Relaxed point defects in Mn2FeGe5 (P-4n2)

Each is one defect in a periodic cell, named by the atoms that it adds and removes. Nearby atoms may have rearranged, and its site needn't be the most stable one. Unless it was free, the lattice is the bulk crystal's, which may come from another functional.

Si in place of one Ge atom (Fe16Ge79Mn32Si), relaxed in r2SCAN:
128
Lattice="11.5069 0 0 11.5069 11.5069 0 23.0138 0 13.9873" pbc="T T T"
Mn 5.751 0.003 0.003
Mn 11.507 0.001 0.006
Mn 11.507 5.747 0.004
Mn 17.256 5.748 0.005
Ge 7.085 1.956 0.712
Ge 10.173 3.796 0.71
Ge 15.922 3.788 0.732
Ge 12.817 7.71 0.735
Ge 18.583 7.706 0.717
Ge 15.938 9.558 0.729
Ge 21.708 9.552 0.734
Ge 12.809 1.951 0.771
Fe 2.867 0.017 1.249
Fe 8.629 -0.001 1.208
Fe 14.382 5.748 1.216
Fe 8.629 5.751 1.207
Ge 4.819 1.13 2.114
Ge 10.563 1.117 2.119
Ge 12.446 4.618 2.114
Ge 18.202 4.621 2.109
Ge 10.562 6.873 2.112
Ge 16.317 6.886 2.106
Ge 18.203 10.381 2.111
Ge 23.949 10.426 2.156
Mn 14.375 2.846 2.425
Mn 8.635 2.873 2.381
Mn 14.38 8.636 2.382
Mn 20.137 8.629 2.377
Ge 7.617 1.012 3.498
Si 13.388 0.996 3.497
Mn 11.542 2.841 3.497
Mn 17.262 2.878 3.507
Ge 15.396 4.747 3.49
Ge 21.163 4.728 3.497
Ge 13.372 6.766 3.496
Ge 19.127 6.763 3.497
Mn 17.255 8.635 3.497
Mn 23.013 8.629 3.487
Ge 21.144 10.495 3.504
Ge 26.88 10.517 3.497
Mn 11.538 0.008 4.569
Mn 17.255 0.004 4.612
Mn 23.018 5.748 4.612
Mn 17.261 5.753 4.616
Ge 15.465 1.942 4.837
Ge 21.273 1.937 4.879
Ge 13.267 3.82 4.874
Ge 19.018 3.822 4.882
Ge 21.269 7.688 4.885
Ge 27.016 7.687 4.883
Ge 19.004 9.574 4.887
Ge 24.761 9.565 4.879
Fe 14.366 0.009 5.744
Fe 20.142 0.002 5.777
Fe 20.14 5.754 5.787
Fe 25.892 5.755 5.786
Ge 12.433 1.575 6.223
Ge 18.181 1.566 6.259
Ge 16.339 4.183 6.259
Ge 22.095 4.211 6.284
Ge 18.185 7.307 6.277
Ge 23.935 7.299 6.281
Ge 22.103 9.968 6.261
Ge 27.84 9.953 6.265
Mn 14.383 2.877 6.988
Mn 20.143 2.876 6.99
Mn 20.142 8.635 6.989
Mn 25.888 8.633 6.99
Ge 15.715 0.926 7.682
Ge 21.463 0.924 7.709
Ge 18.815 4.831 7.713
Ge 24.577 4.831 7.718
Ge 21.453 6.678 7.72
Ge 27.215 6.675 7.709
Ge 24.567 10.592 7.698
Ge 30.326 10.587 7.708
Fe 17.262 2.877 8.197
Fe 23.017 2.874 8.193
Fe 23.015 8.633 8.197
Fe 28.766 8.633 8.201
Ge 19.196 1.746 9.095
Ge 24.948 1.739 9.087
Ge 21.081 3.997 9.105
Ge 26.836 4.004 9.1
Ge 24.949 7.509 9.106
Ge 30.702 7.509 9.107
Ge 26.832 9.766 9.094
Ge 32.588 9.758 9.101
Mn 17.258 0.001 9.361
Mn 23.015 5.752 9.373
Mn 28.768 5.756 9.375
Mn 34.521 11.504 9.365
Mn 20.137 0.001 10.491
Mn 25.889 0.001 10.49
Ge 22.008 1.86 10.494
Ge 27.749 1.86 10.486
Ge 24.031 3.882 10.487
Ge 29.778 3.885 10.488
Mn 25.89 5.753 10.49
Mn 31.645 5.752 10.49
Ge 27.75 7.623 10.488
Ge 33.513 7.619 10.493
Ge 29.774 9.648 10.492
Ge 35.537 9.649 10.495
Mn 25.893 2.876 11.616
Mn 31.645 2.876 11.608
Mn 31.642 8.63 11.606
Mn 37.396 8.633 11.62
Ge 24.152 0.942 11.894
Ge 29.889 0.942 11.875
Ge 27.639 4.809 11.88
Ge 33.401 4.81 11.876
Ge 29.888 6.696 11.874
Ge 35.652 6.695 11.886
Ge 33.394 10.561 11.881
Ge 39.138 10.565 11.887
Fe 28.764 2.875 12.784
Fe 34.523 2.873 12.788
Fe 34.521 8.629 12.783
Fe 40.271 8.632 12.78
Ge 26.806 1.323 13.283
Ge 32.567 1.314 13.263
Ge 30.719 4.437 13.26
Ge 36.474 4.428 13.271
Ge 32.567 7.075 13.267
Ge 38.317 7.072 13.272
Ge 36.472 10.175 13.299
Ge 42.23 10.182 13.272
